Relaxed surfaces of Ni18SiSb17 (P-62m)

Miller indices refer to the conventional cell with roughly a = 6.8 Å, c = 15.3 Å. A slab's termination, or an adsorbate's site, needn't be the most stable one. Unless it was free, the lattice is the bulk crystal's, which may come from another functional.

A (10-10) slab (36 Ni, 34 Sb and 2 Si atoms), relaxed in RPBE:
72
Lattice="6.8944 0 0 0 15.5883 0 0 0 24.2588" pbc="T T F"
Sb 4.539 2.735 7.034
Sb 4.539 12.853 7.034
Sb 0.06 5.193 7.086
Sb 4.51 7.794 7.077
Sb 0.06 10.395 7.086
Sb 0.314 0 7.204
Ni 2.273 3.871 7.407
Ni 2.303 6.478 7.366
Ni 2.303 9.11 7.366
Ni 2.273 11.717 7.407
Ni 2.61 1.223 7.721
Ni 2.61 14.365 7.721
Ni 5.537 1.261 9.016
Ni 5.537 14.328 9.016
Ni 5.75 3.886 9.115
Ni 5.73 6.491 9.079
Sb 1.098 7.794 9.139
Ni 5.73 9.097 9.079
Ni 5.75 11.702 9.115
Sb 1.045 2.542 9.15
Sb 3.48 5.178 9.167
Sb 3.48 10.411 9.167
Sb 1.045 13.047 9.15
Si 3.526 0 9.417
Sb 6.818 0 11.091
Ni 2.306 1.265 11.086
Sb 4.574 2.562 11.115
Sb 6.871 5.196 11.125
Ni 2.278 6.489 11.146
Sb 4.588 7.794 11.114
Ni 2.278 9.099 11.146
Sb 6.871 10.392 11.125
Sb 4.574 13.026 11.115
Ni 2.306 14.324 11.086
Ni 2.267 3.874 11.153
Ni 2.267 11.714 11.153
Sb 1.127 2.562 13.144
Ni 5.714 3.874 13.106
Sb 3.424 5.196 13.134
Ni 5.725 6.489 13.113
Sb 1.141 7.794 13.145
Ni 5.725 9.099 13.113
Sb 3.424 10.392 13.134
Ni 5.714 11.714 13.106
Sb 1.127 13.026 13.144
Sb 3.371 0 13.168
Ni 5.753 1.265 13.173
Ni 5.753 14.324 13.173
Si 0.079 0 14.842
Sb 4.493 2.542 15.108
Ni 2.303 3.886 15.144
Sb 0.033 5.178 15.091
Sb 4.545 7.794 15.12
Sb 0.033 10.411 15.091
Ni 2.303 11.702 15.144
Sb 4.493 13.047 15.108
Ni 2.09 1.261 15.243
Ni 2.283 6.491 15.18
Ni 2.283 9.097 15.18
Ni 2.09 14.328 15.243
Ni 6.058 1.223 16.538
Ni 6.058 14.365 16.538
Ni 5.72 3.871 16.852
Ni 5.751 6.478 16.893
Ni 5.751 9.11 16.893
Ni 5.72 11.717 16.852
Sb 3.762 0 17.055
Sb 1.092 2.735 17.224
Sb 3.507 5.193 17.173
Sb 1.063 7.794 17.182
Sb 3.507 10.395 17.173
Sb 1.092 12.853 17.224

A (10-10) slab with H added as an adsorbate (1 H, 36 Ni, 34 Sb and 2 Si atoms), relaxed in RPBE with the first 36 atoms held:
73
Lattice="6.8944 0 0 0 15.5883 0 0 0 24.2588" pbc="T T F"
Sb 4.539 2.735 5.784
Sb 0.06 5.193 5.836
Sb 4.51 7.794 5.827
Sb 0.06 10.395 5.836
Sb 4.539 12.853 5.784
Sb 0.314 0 5.954
Ni 2.303 6.478 6.116
Ni 2.303 9.11 6.116
Ni 2.273 3.871 6.157
Ni 2.273 11.717 6.157
Ni 2.61 1.223 6.471
Ni 2.61 14.365 6.471
Ni 5.537 1.261 7.766
Ni 5.73 6.491 7.829
Ni 5.73 9.097 7.829
Ni 5.537 14.328 7.766
Sb 1.045 2.542 7.9
Ni 5.75 3.886 7.865
Sb 3.48 5.178 7.917
Sb 1.098 7.794 7.889
Sb 3.48 10.411 7.917
Ni 5.75 11.702 7.865
Sb 1.045 13.047 7.9
Si 3.526 0 8.167
Sb 6.818 0 9.841
Ni 2.306 1.265 9.836
Ni 2.306 14.324 9.836
Sb 4.574 2.562 9.865
Ni 2.267 3.874 9.903
Sb 6.871 5.196 9.875
Ni 2.278 6.489 9.896
Sb 4.588 7.794 9.864
Ni 2.278 9.099 9.896
Sb 6.871 10.392 9.875
Ni 2.267 11.714 9.903
Sb 4.574 13.026 9.865
Sb 3.355 0 11.922
Ni 5.739 1.266 11.924
Sb 1.107 2.57 11.89
Ni 5.707 3.888 11.876
Sb 3.424 5.196 11.883
Ni 5.733 6.489 11.852
Sb 1.143 7.794 11.887
Ni 5.733 9.099 11.852
Sb 3.424 10.393 11.883
Ni 5.706 11.701 11.876
Sb 1.107 13.019 11.89
Ni 5.739 14.323 11.925
Si 0.053 0.002 13.603
Sb 4.54 7.795 13.802
Sb 4.466 2.556 13.857
Ni 2.258 3.883 13.872
Sb 0.014 5.236 13.898
Ni 2.306 6.489 13.925
Ni 2.306 9.101 13.922
Sb 0.013 10.353 13.898
Ni 2.258 11.707 13.873
Sb 4.465 13.033 13.858
Ni 2.069 1.262 13.992
Ni 2.067 14.328 13.995
Ni 6.019 1.227 15.29
Ni 6.021 14.362 15.288
Ni 5.682 3.891 15.603
Ni 5.682 11.698 15.603
Ni 5.652 6.538 15.741
Ni 5.651 9.052 15.742
Sb 3.732 0 15.805
Sb 3.45 5.162 15.938
Sb 1.102 7.796 15.903
Sb 3.448 10.426 15.936
Sb 1.057 2.746 15.972
Sb 1.057 12.843 15.974
H 5.044 7.793 16.594

A (10-10) slab with S added as an adsorbate (36 Ni, 1 S, 34 Sb and 2 Si atoms), relaxed in RPBE with the first 36 atoms held:
73
Lattice="6.8944 0 0 0 15.5883 0 0 0 24.2588" pbc="T T F"
Sb 4.539 2.735 5.784
Sb 0.06 5.193 5.836
Sb 4.51 7.794 5.827
Sb 0.06 10.395 5.836
Sb 4.539 12.853 5.784
Sb 0.314 0 5.954
Ni 2.303 6.478 6.116
Ni 2.303 9.11 6.116
Ni 2.273 3.871 6.157
Ni 2.273 11.717 6.157
Ni 2.61 1.223 6.471
Ni 2.61 14.365 6.471
Ni 5.537 1.261 7.766
Ni 5.73 6.491 7.829
Ni 5.73 9.097 7.829
Ni 5.537 14.328 7.766
Sb 1.045 2.542 7.9
Ni 5.75 3.886 7.865
Sb 3.48 5.178 7.917
Sb 1.098 7.794 7.889
Sb 3.48 10.411 7.917
Ni 5.75 11.702 7.865
Sb 1.045 13.047 7.9
Si 3.526 0 8.167
Sb 6.818 0 9.841
Ni 2.306 1.265 9.836
Ni 2.306 14.324 9.836
Sb 4.574 2.562 9.865
Ni 2.267 3.874 9.903
Sb 6.871 5.196 9.875
Ni 2.278 6.489 9.896
Sb 4.588 7.794 9.864
Ni 2.278 9.099 9.896
Sb 6.871 10.392 9.875
Ni 2.267 11.714 9.903
Sb 4.574 13.026 9.865
Sb 3.359 0 11.919
Ni 5.732 1.267 11.923
Sb 1.1 2.556 11.876
Ni 5.714 3.895 11.88
Sb 3.429 5.206 11.887
Ni 5.738 6.495 11.852
Sb 1.157 7.794 11.907
Ni 5.738 9.093 11.852
Sb 3.429 10.382 11.887
Ni 5.714 11.693 11.88
Sb 1.1 13.032 11.876
Ni 5.732 14.322 11.923
Si 0.041 0 13.608
Ni 2.228 3.873 13.833
Sb 4.574 7.794 13.849
Ni 2.228 11.716 13.833
Sb 4.457 2.569 13.852
Sb 0.008 5.253 13.911
Ni 2.331 6.479 13.945
Ni 2.331 9.11 13.945
Sb 0.008 10.336 13.911
Sb 4.457 13.019 13.852
Ni 2.068 1.257 13.979
Ni 2.068 14.331 13.979
Ni 5.999 1.226 15.291
Ni 5.999 14.362 15.291
Ni 5.669 3.875 15.614
Ni 5.669 11.713 15.614
Sb 3.716 0 15.804
Ni 5.695 6.499 15.802
Ni 5.695 9.09 15.802
Sb 1.052 2.734 15.946
Sb 1.052 12.854 15.946
Sb 3.425 5.143 15.96
Sb 1.206 7.794 15.966
Sb 3.425 10.445 15.96
S 4.864 7.794 17.333

A (10-13) slab (54 Ni, 51 Sb and 3 Si atoms), relaxed in RPBE with the first 42 atoms held:
108
Lattice="6.8944 0 0 3.4472 23.7453 0 0 0 25.9259" pbc="T T F"
Ni 2.29 9.776 10.899
Ni 5.748 17.708 10.947
Ni 5.819 1.814 11.06
Sb 1.137 7.408 11.231
Sb 4.599 15.35 11.262
Sb 8.031 23.292 11.293
Ni 2.371 5.141 11.464
Ni 5.748 12.993 11.577
Ni 9.185 20.924 11.625
Sb 3.447 2.727 11.915
Sb 6.894 10.635 11.908
Sb 3.447 18.564 11.923
Ni 5.761 8.264 12.215
Ni 9.187 16.21 12.25
Ni 2.152 0.409 12.283
Sb 4.602 5.899 12.545
Sb 8.042 13.85 12.567
Sb 4.602 21.783 12.606
Ni 5.819 3.448 12.937
Ni 2.301 11.484 12.89
Ni 5.737 19.444 12.913
Si 6.894 1.225 13.222
Sb 3.447 9.109 13.185
Sb 6.894 17.088 13.258
Ni 2.29 6.753 13.53
Ni 9.266 22.748 13.506
Ni 5.748 14.712 13.553
Sb 1.155 4.414 13.837
Sb 4.595 12.346 13.876
Sb 8.05 20.298 13.899
Ni 2.152 2.042 14.16
Ni 5.74 9.986 14.194
Ni 9.208 17.932 14.229
Sb 6.894 7.633 14.521
Sb 3.447 15.561 14.536
Sb 6.894 23.47 14.528
Ni 5.737 5.272 14.819
Ni 2.301 13.204 14.866
Ni 5.819 21.056 14.979
Sb 4.584 2.904 15.151
Sb 8.046 10.846 15.182
Sb 4.584 18.788 15.212
Sb 1.015 3.662 7.377
Sb 4.5 11.599 7.38
Sb 7.95 19.525 7.415
Sb 6.739 7.142 7.719
Ni 2.414 1.587 7.89
Ni 5.902 9.537 7.864
Ni 9.335 17.438 7.865
Sb 3.465 15.064 7.969
Sb 6.913 22.969 7.979
Ni 2.43 12.726 8.401
Ni 5.873 20.647 8.427
Ni 5.772 4.789 8.496
Sb 8.195 10.394 8.514
Sb 4.72 2.478 8.555
Sb 4.727 18.323 8.554
Ni 1.408 5.651 9.016
Ni 2.215 7.983 9.005
Ni 5.682 15.9 9.048
Ni 5.664 0.087 9.079
Sb 6.882 13.595 9.094
Sb 3.441 21.539 9.142
Si 3.657 5.566 9.391
Ni 2.463 3.424 9.635
Ni 5.75 11.311 9.667
Ni 9.218 19.237 9.69
Sb 4.532 8.844 9.82
Sb 1.109 0.942 9.896
Sb 8.012 16.779 9.859
Ni 5.667 6.545 10.245
Ni 2.313 14.477 10.333
Ni 5.782 22.411 10.366
Sb 3.472 12.115 10.615
Sb 6.926 20.038 10.634
Sb 6.936 4.119 10.669
Ni 5.802 0.628 15.341
Ni 2.251 8.455 15.493
Ni 5.733 16.442 15.491
Sb 3.504 6.172 15.914
Sb 6.932 14.127 15.938
Sb 3.599 22.052 15.97
Ni 2.304 3.73 16.076
Ni 5.711 11.683 16.128
Ni 9.145 19.541 16.129
Sb 0.965 1.486 16.578
Sb 4.393 9.347 16.68
Sb 8.056 17.295 16.715
Ni 3.377 1.383 16.838
Ni 5.869 7.026 16.762
Ni 2.396 15.018 16.765
Ni 6.814 9.39 16.877
Si 6.932 20.28 16.924
Ni 6.484 22.537 16.913
Sb 6.779 4.613 17.196
Sb 3.337 12.595 17.26
Ni 5.635 2.34 17.438
Ni 5.705 18.347 17.404
Ni 2.188 10.311 17.481
Ni 8.802 21.38 17.715
Sb 4.609 15.932 17.85
Ni 2.141 5.5 17.882
Ni 5.583 13.53 17.932
Sb 1.373 7.861 18.158
Sb 8.301 23.73 18.322
Sb 3.542 3.476 18.445
Sb 3.599 19.503 18.362
Sb 6.984 11.478 18.47

A (10-13) slab (54 Ni, 51 Sb and 3 Si atoms), relaxed in RPBE with the first 55 atoms held:
108
Lattice="6.8944 0 0 3.4472 23.7453 0 0 0 25.9259" pbc="T T F"
Sb 1.015 3.662 6.127
Sb 4.5 11.599 6.13
Sb 7.95 19.525 6.165
Sb 6.739 7.142 6.469
Ni 2.414 1.587 6.64
Ni 5.902 9.537 6.614
Ni 9.335 17.438 6.615
Sb 3.465 15.064 6.719
Sb 6.913 22.969 6.729
Ni 5.772 4.789 7.246
Ni 2.43 12.726 7.151
Ni 5.873 20.647 7.177
Sb 4.72 2.478 7.305
Sb 8.195 10.394 7.264
Sb 4.727 18.323 7.304
Ni 5.664 0.087 7.829
Ni 1.408 5.651 7.766
Ni 2.215 7.983 7.755
Sb 6.882 13.595 7.844
Ni 5.682 15.9 7.798
Sb 3.441 21.539 7.892
Si 3.657 5.566 8.141
Ni 2.463 3.424 8.385
Ni 5.75 11.311 8.417
Ni 9.218 19.237 8.44
Sb 1.109 0.942 8.646
Sb 4.532 8.844 8.57
Sb 8.012 16.779 8.609
Ni 5.667 6.545 8.995
Ni 2.313 14.477 9.083
Ni 5.782 22.411 9.116
Sb 6.936 4.119 9.419
Sb 3.472 12.115 9.365
Sb 6.926 20.038 9.384
Ni 2.29 9.776 9.649
Ni 5.748 17.708 9.697
Ni 5.819 1.814 9.81
Sb 1.137 7.408 9.981
Sb 4.599 15.35 10.012
Sb 8.031 23.292 10.043
Ni 2.371 5.141 10.214
Ni 5.748 12.993 10.327
Ni 9.185 20.924 10.375
Sb 3.447 2.727 10.665
Sb 6.894 10.635 10.658
Sb 3.447 18.564 10.673
Ni 2.152 0.409 11.033
Ni 5.761 8.264 10.965
Ni 9.187 16.21 11
Sb 4.602 5.899 11.295
Sb 8.042 13.85 11.317
Sb 4.602 21.783 11.356
Ni 2.301 11.484 11.64
Ni 5.819 3.448 11.687
Ni 5.737 19.444 11.663
Si 6.879 1.18 11.958
Sb 3.436 9.098 11.981
Sb 6.891 17.06 11.983
Ni 2.315 6.729 12.304
Ni 5.784 14.669 12.335
Ni 9.269 22.693 12.279
Sb 1.151 4.413 12.643
Sb 4.601 12.345 12.655
Sb 8.064 20.293 12.673
Ni 2.012 1.974 12.973
Ni 5.681 9.935 13.002
Ni 9.131 17.857 12.981
Sb 6.899 7.616 13.261
Sb 3.485 15.573 13.28
Sb 6.909 23.483 13.314
Ni 5.738 5.285 13.564
Ni 2.328 13.237 13.601
Ni 5.771 21.102 13.604
Sb 4.578 2.979 13.868
Sb 8.037 10.946 13.873
Sb 4.551 18.792 13.917
Ni 5.811 0.684 14.039
Ni 2.222 8.484 14.246
Ni 5.741 16.459 14.226
Sb 3.5 6.196 14.689
Sb 6.954 14.157 14.715
Sb 3.61 22.091 14.733
Ni 2.299 3.721 14.841
Ni 5.724 11.711 14.879
Ni 9.144 19.525 14.871
Sb 0.944 1.466 15.408
Sb 4.398 9.348 15.436
Ni 3.373 1.383 15.511
Ni 5.874 7.032 15.521
Ni 6.833 9.4 15.518
Ni 2.421 15.032 15.514
Sb 8.051 17.293 15.473
Si 6.894 20.287 15.588
Ni 6.376 22.521 15.646
Sb 6.758 4.612 15.951
Sb 3.348 12.608 16.003
Ni 5.687 18.356 16.11
Ni 5.601 2.341 16.172
Ni 2.185 10.337 16.18
Ni 8.753 21.389 16.411
Ni 2.119 5.505 16.635
Sb 4.626 15.945 16.595
Ni 5.593 13.536 16.692
Sb 1.335 7.877 16.882
Sb 3.604 19.541 17.083
Sb 8.216 23.719 17.052
Sb 3.522 3.472 17.191
Sb 6.989 11.464 17.2

A (10-13) slab with H added as an adsorbate (1 H, 54 Ni, 51 Sb and 3 Si atoms), relaxed in RPBE with the first 56 atoms held:
109
Lattice="6.8944 0 0 3.4472 23.7453 0 0 0 25.9259" pbc="T T F"
Sb 3.542 3.476 6.231
Sb 6.984 11.478 6.206
Sb 3.599 19.503 6.313
Sb 8.301 23.73 6.354
Sb 1.373 7.861 6.518
Ni 5.583 13.53 6.744
Ni 2.141 5.5 6.794
Sb 4.609 15.932 6.826
Ni 8.802 21.38 6.961
Ni 5.635 2.34 7.238
Ni 2.188 10.311 7.195
Ni 5.705 18.347 7.272
Sb 3.337 12.595 7.416
Sb 6.779 4.613 7.48
Ni 3.377 1.383 7.837
Ni 6.814 9.39 7.799
Si 6.932 20.28 7.752
Ni 6.484 22.537 7.763
Ni 5.869 7.026 7.914
Ni 2.396 15.018 7.911
Sb 4.393 9.347 7.995
Sb 8.056 17.295 7.961
Sb 0.965 1.486 8.098
Ni 5.711 11.683 8.548
Ni 9.145 19.541 8.547
Ni 2.304 3.73 8.6
Sb 6.932 14.127 8.738
Sb 3.599 22.052 8.706
Sb 3.504 6.172 8.762
Ni 2.251 8.455 9.183
Ni 5.733 16.442 9.184
Ni 5.802 0.628 9.335
Sb 4.584 2.904 9.525
Sb 8.046 10.846 9.494
Sb 4.584 18.788 9.464
Ni 5.819 21.056 9.697
Ni 2.301 13.204 9.81
Ni 5.737 5.272 9.857
Sb 3.447 15.561 10.14
Sb 6.894 23.47 10.148
Sb 6.894 7.633 10.155
Ni 9.208 17.932 10.447
Ni 2.152 2.042 10.516
Ni 5.74 9.986 10.482
Sb 1.155 4.414 10.839
Sb 4.595 12.346 10.8
Sb 8.05 20.298 10.777
Ni 2.29 6.753 11.145
Ni 5.748 14.712 11.123
Ni 9.266 22.748 11.17
Sb 6.894 17.088 11.417
Si 6.894 1.225 11.454
Sb 3.447 9.109 11.491
Ni 5.819 3.448 11.739
Ni 2.301 11.484 11.786
Ni 5.737 19.444 11.763
Sb 4.615 5.906 12.135
Sb 8.041 13.871 12.105
Sb 4.584 21.769 12.101
Ni 2.107 0.408 12.396
Ni 9.145 16.259 12.445
Ni 5.724 8.281 12.485
Sb 3.478 2.659 12.755
Sb 6.883 10.632 12.812
Sb 3.45 18.574 12.778
Ni 5.803 13.064 13.111
Ni 9.227 20.973 13.087
Ni 2.408 5.115 13.159
Sb 4.574 15.379 13.389
Sb 8.004 23.268 13.372
Sb 1.119 7.42 13.468
Ni 5.837 1.767 13.574
Ni 5.729 17.738 13.705
Ni 2.28 9.806 13.766
Sb 6.993 4.11 13.982
Sb 3.486 12.157 14.046
Sb 6.932 20.051 14.041
Ni 2.312 14.51 14.343
Ni 5.775 22.414 14.325
Ni 5.644 6.551 14.438
Sb 1.105 0.934 14.802
Sb 7.995 16.815 14.816
Sb 4.414 8.814 14.906
Ni 2.44 3.384 14.999
Ni 5.739 11.38 15.012
Ni 9.207 19.263 14.996
Si 3.797 5.289 15.192
Ni 5.654 0.084 15.579
Sb 6.891 13.676 15.574
Ni 5.664 15.952 15.606
Sb 3.44 21.548 15.566
Ni 1.588 5.703 15.757
Ni 1.816 8.202 15.796
Sb 4.745 2.487 16.123
Sb 8.129 10.622 16.129
Sb 4.714 18.35 16.117
Ni 5.913 4.755 16.168
Ni 2.492 12.801 16.291
Ni 5.874 20.656 16.254
H 2.548 6.846 16.361
Ni 5.951 9.522 16.732
Sb 3.48 15.125 16.716
Sb 6.932 22.953 16.713
Ni 2.46 1.566 16.784
Ni 9.324 17.468 16.811
Sb 6.565 7.087 16.986
Sb 1.115 3.648 17.31
Sb 4.551 11.601 17.296
Sb 7.948 19.549 17.278

A (10-13) slab with H added as an adsorbate (1 H, 54 Ni, 51 Sb and 3 Si atoms), relaxed in RPBE with the first 55 atoms held:
109
Lattice="6.8944 0 0 3.4472 23.7453 0 0 0 25.9259" pbc="T T F"
Sb 1.015 3.662 6.127
Sb 4.5 11.599 6.13
Sb 7.95 19.525 6.165
Sb 6.739 7.142 6.469
Ni 2.414 1.587 6.64
Ni 5.902 9.537 6.614
Ni 9.335 17.438 6.615
Sb 3.465 15.064 6.719
Sb 6.913 22.969 6.729
Ni 5.772 4.789 7.246
Ni 2.43 12.726 7.151
Ni 5.873 20.647 7.177
Sb 4.72 2.478 7.305
Sb 8.195 10.394 7.264
Sb 4.727 18.323 7.304
Ni 5.664 0.087 7.829
Ni 1.408 5.651 7.766
Ni 2.215 7.983 7.755
Sb 6.882 13.595 7.844
Ni 5.682 15.9 7.798
Sb 3.441 21.539 7.892
Si 3.657 5.566 8.141
Ni 2.463 3.424 8.385
Ni 5.75 11.311 8.417
Ni 9.218 19.237 8.44
Sb 1.109 0.942 8.646
Sb 4.532 8.844 8.57
Sb 8.012 16.779 8.609
Ni 5.667 6.545 8.995
Ni 2.313 14.477 9.083
Ni 5.782 22.411 9.116
Sb 6.936 4.119 9.419
Sb 3.472 12.115 9.365
Sb 6.926 20.038 9.384
Ni 2.29 9.776 9.649
Ni 5.748 17.708 9.697
Ni 5.819 1.814 9.81
Sb 1.137 7.408 9.981
Sb 4.599 15.35 10.012
Sb 8.031 23.292 10.043
Ni 2.371 5.141 10.214
Ni 5.748 12.993 10.327
Ni 9.185 20.924 10.375
Sb 3.447 2.727 10.665
Sb 6.894 10.635 10.658
Sb 3.447 18.564 10.673
Ni 2.152 0.409 11.033
Ni 5.761 8.264 10.965
Ni 9.187 16.21 11
Sb 4.602 5.899 11.295
Sb 8.042 13.85 11.317
Sb 4.602 21.783 11.356
Ni 2.301 11.484 11.64
Ni 5.819 3.448 11.687
Ni 5.737 19.444 11.663
Si 6.888 1.187 11.952
Sb 3.437 9.097 11.983
Sb 6.898 17.063 11.986
Ni 2.316 6.728 12.305
Ni 5.797 14.676 12.344
Ni 9.27 22.689 12.281
Sb 1.151 4.413 12.648
Sb 8.036 20.282 12.624
Sb 4.606 12.344 12.659
Ni 2.025 1.978 12.968
Ni 5.684 9.931 13.001
Ni 9.147 17.832 12.991
Sb 6.902 7.614 13.26
Sb 3.497 15.557 13.257
Sb 6.907 23.475 13.304
Ni 5.738 5.282 13.566
Ni 2.335 13.225 13.601
Ni 5.748 21.079 13.659
Sb 4.576 2.982 13.87
Sb 8.038 10.943 13.873
Sb 4.538 18.79 13.932
Ni 5.81 0.694 14.021
Ni 5.729 16.47 14.241
Ni 2.221 8.477 14.253
Sb 3.508 6.196 14.691
Sb 6.969 14.157 14.714
Sb 3.578 22.092 14.722
Ni 2.301 3.719 14.847
Ni 9.094 19.562 14.798
Ni 5.738 11.712 14.877
Sb 0.952 1.45 15.395
Sb 4.405 9.353 15.422
Ni 3.383 1.388 15.524
Ni 5.886 7.031 15.523
Ni 6.838 9.402 15.531
Ni 2.437 15.026 15.488
Sb 8.102 17.3 15.557
Si 6.95 20.313 15.577
Ni 6.418 22.548 15.643
Sb 6.769 4.612 15.953
Sb 3.357 12.606 16.009
Ni 5.615 2.344 16.17
Ni 2.195 10.336 16.176
Ni 5.68 18.333 16.157
Ni 8.776 21.393 16.427
Ni 2.127 5.51 16.637
Sb 4.62 15.936 16.6
Ni 5.603 13.529 16.688
Sb 1.347 7.884 16.889
H 6.234 19.559 16.969
Sb 3.288 19.241 17.097
Sb 8.246 23.729 17.062
Sb 3.529 3.473 17.191
Sb 7 11.464 17.202

A (10-13) slab with H added as an adsorbate (1 H, 54 Ni, 51 Sb and 3 Si atoms), relaxed in RPBE with the first 56 atoms held:
109
Lattice="6.8944 0 0 3.4472 23.7453 0 0 0 25.9259" pbc="T T F"
Sb 3.542 3.476 6.231
Sb 6.984 11.478 6.206
Sb 3.599 19.503 6.313
Sb 8.301 23.73 6.354
Sb 1.373 7.861 6.518
Ni 5.583 13.53 6.744
Ni 2.141 5.5 6.794
Sb 4.609 15.932 6.826
Ni 8.802 21.38 6.961
Ni 5.635 2.34 7.238
Ni 2.188 10.311 7.195
Ni 5.705 18.347 7.272
Sb 3.337 12.595 7.416
Sb 6.779 4.613 7.48
Ni 3.377 1.383 7.837
Ni 6.814 9.39 7.799
Si 6.932 20.28 7.752
Ni 6.484 22.537 7.763
Ni 5.869 7.026 7.914
Ni 2.396 15.018 7.911
Sb 4.393 9.347 7.995
Sb 8.056 17.295 7.961
Sb 0.965 1.486 8.098
Ni 5.711 11.683 8.548
Ni 9.145 19.541 8.547
Ni 2.304 3.73 8.6
Sb 6.932 14.127 8.738
Sb 3.599 22.052 8.706
Sb 3.504 6.172 8.762
Ni 2.251 8.455 9.183
Ni 5.733 16.442 9.184
Ni 5.802 0.628 9.335
Sb 4.584 2.904 9.525
Sb 8.046 10.846 9.494
Sb 4.584 18.788 9.464
Ni 5.819 21.056 9.697
Ni 2.301 13.204 9.81
Ni 5.737 5.272 9.857
Sb 3.447 15.561 10.14
Sb 6.894 23.47 10.148
Sb 6.894 7.633 10.155
Ni 9.208 17.932 10.447
Ni 2.152 2.042 10.516
Ni 5.74 9.986 10.482
Sb 1.155 4.414 10.839
Sb 4.595 12.346 10.8
Sb 8.05 20.298 10.777
Ni 2.29 6.753 11.145
Ni 5.748 14.712 11.123
Ni 9.266 22.748 11.17
Sb 6.894 17.088 11.417
Si 6.894 1.225 11.454
Sb 3.447 9.109 11.491
Ni 5.819 3.448 11.739
Ni 2.301 11.484 11.786
Ni 5.737 19.444 11.763
Sb 8.045 13.866 12.124
Sb 4.578 21.764 12.108
Sb 4.618 5.901 12.154
Ni 2.101 0.408 12.399
Ni 9.148 16.245 12.428
Ni 5.725 8.285 12.486
Sb 3.468 2.662 12.762
Sb 6.886 10.638 12.815
Sb 3.455 18.565 12.774
Ni 2.389 5.101 13.133
Ni 5.8 13.052 13.108
Ni 9.221 20.961 13.106
Sb 4.574 15.381 13.387
Sb 7.997 23.263 13.37
Sb 1.129 7.43 13.463
Ni 5.821 1.764 13.574
Ni 2.293 9.823 13.75
Ni 5.736 17.732 13.696
Sb 6.957 4.091 13.993
Sb 3.484 12.166 14.058
Sb 6.928 20.042 14.056
Ni 5.772 22.413 14.328
Ni 5.673 6.558 14.445
Ni 2.324 14.539 14.388
Sb 1.086 0.931 14.801
Sb 7.979 16.818 14.781
Sb 4.469 8.829 14.882
Ni 2.455 3.411 15.003
Ni 5.738 11.363 15.028
Ni 9.223 19.206 15.003
Si 3.695 5.475 15.212
Ni 5.628 0.085 15.586
Ni 1.455 5.684 15.597
Sb 6.885 13.657 15.556
Ni 5.664 15.956 15.607
Sb 3.417 21.541 15.585
Ni 2.073 8.096 15.706
Sb 4.714 2.489 16.107
Sb 8.155 10.49 16.133
Sb 4.682 18.336 16.121
Ni 5.806 4.779 16.159
Ni 2.418 12.77 16.281
Ni 5.848 20.647 16.258
Sb 3.524 15.078 16.745
Sb 6.89 22.971 16.715
Ni 2.417 1.601 16.782
Ni 5.909 9.526 16.779
Ni 9.261 17.427 16.849
Sb 6.751 7.119 16.972
Sb 1.058 3.706 17.275
Sb 4.475 11.566 17.296
Sb 7.961 19.578 17.259
H 9.075 16.441 17.989

A (10-13) slab with S added as an adsorbate (54 Ni, 1 S, 51 Sb and 3 Si atoms), relaxed in RPBE with the first 56 atoms held:
109
Lattice="6.8944 0 0 3.4472 23.7453 0 0 0 25.9259" pbc="T T F"
Sb 3.542 3.476 6.231
Sb 6.984 11.478 6.206
Sb 3.599 19.503 6.313
Sb 8.301 23.73 6.354
Sb 1.373 7.861 6.518
Ni 5.583 13.53 6.744
Ni 2.141 5.5 6.794
Sb 4.609 15.932 6.826
Ni 8.802 21.38 6.961
Ni 5.635 2.34 7.238
Ni 2.188 10.311 7.195
Ni 5.705 18.347 7.272
Sb 3.337 12.595 7.416
Sb 6.779 4.613 7.48
Ni 3.377 1.383 7.837
Ni 6.814 9.39 7.799
Si 6.932 20.28 7.752
Ni 6.484 22.537 7.763
Ni 5.869 7.026 7.914
Ni 2.396 15.018 7.911
Sb 4.393 9.347 7.995
Sb 8.056 17.295 7.961
Sb 0.965 1.486 8.098
Ni 5.711 11.683 8.548
Ni 9.145 19.541 8.547
Ni 2.304 3.73 8.6
Sb 6.932 14.127 8.738
Sb 3.599 22.052 8.706
Sb 3.504 6.172 8.762
Ni 2.251 8.455 9.183
Ni 5.733 16.442 9.184
Ni 5.802 0.628 9.335
Sb 4.584 2.904 9.525
Sb 8.046 10.846 9.494
Sb 4.584 18.788 9.464
Ni 5.819 21.056 9.697
Ni 2.301 13.204 9.81
Ni 5.737 5.272 9.857
Sb 3.447 15.561 10.14
Sb 6.894 23.47 10.148
Sb 6.894 7.633 10.155
Ni 9.208 17.932 10.447
Ni 2.152 2.042 10.516
Ni 5.74 9.986 10.482
Sb 1.155 4.414 10.839
Sb 4.595 12.346 10.8
Sb 8.05 20.298 10.777
Ni 2.29 6.753 11.145
Ni 5.748 14.712 11.123
Ni 9.266 22.748 11.17
Sb 6.894 17.088 11.417
Si 6.894 1.225 11.454
Sb 3.447 9.109 11.491
Ni 5.819 3.448 11.739
Ni 2.301 11.484 11.786
Ni 5.737 19.444 11.763
Sb 8.01 13.861 12.104
Sb 4.581 21.77 12.105
Sb 4.64 5.901 12.168
Ni 2.105 0.414 12.404
Ni 5.809 8.257 12.427
Ni 9.134 16.251 12.447
Sb 3.483 2.664 12.763
Sb 6.865 10.667 12.824
Sb 3.441 18.568 12.779
Ni 2.414 5.1 13.121
Ni 5.762 13.031 13.126
Ni 9.222 20.969 13.092
Sb 4.536 15.357 13.403
Sb 8.002 23.266 13.378
Ni 5.843 1.765 13.573
Sb 1.194 7.431 13.582
Ni 5.708 17.726 13.705
Ni 2.227 9.816 13.772
Sb 6.999 4.095 13.992
Sb 6.92 20.046 14.044
Sb 3.415 12.185 14.052
Ni 5.768 22.412 14.327
Ni 2.224 14.497 14.356
Ni 5.689 6.61 14.475
Sb 4.564 8.916 14.641
Sb 1.102 0.931 14.817
Sb 7.945 16.8 14.821
Ni 2.511 3.432 15.015
Ni 9.196 19.256 14.998
Ni 5.587 11.344 15.105
Si 3.759 5.475 15.215
Ni 5.638 0.095 15.589
Ni 1.528 5.721 15.579
Sb 6.816 13.64 15.558
Ni 5.601 15.924 15.627
Sb 3.425 21.55 15.57
Ni 2.384 8.18 15.899
Sb 4.757 2.501 16.126
Ni 5.872 4.79 16.149
Sb 7.957 10.451 16.075
Sb 4.693 18.344 16.117
Ni 2.338 12.698 16.283
Ni 5.862 20.652 16.257
Sb 3.387 15.054 16.708
Sb 6.906 22.97 16.714
Ni 2.453 1.611 16.778
Ni 5.709 9.41 16.825
Ni 9.309 17.435 16.794
Sb 6.84 7.124 16.961
Sb 1.117 3.733 17.277
Sb 7.932 19.519 17.275
Sb 4.269 11.498 17.485
S 3.626 8.962 17.647
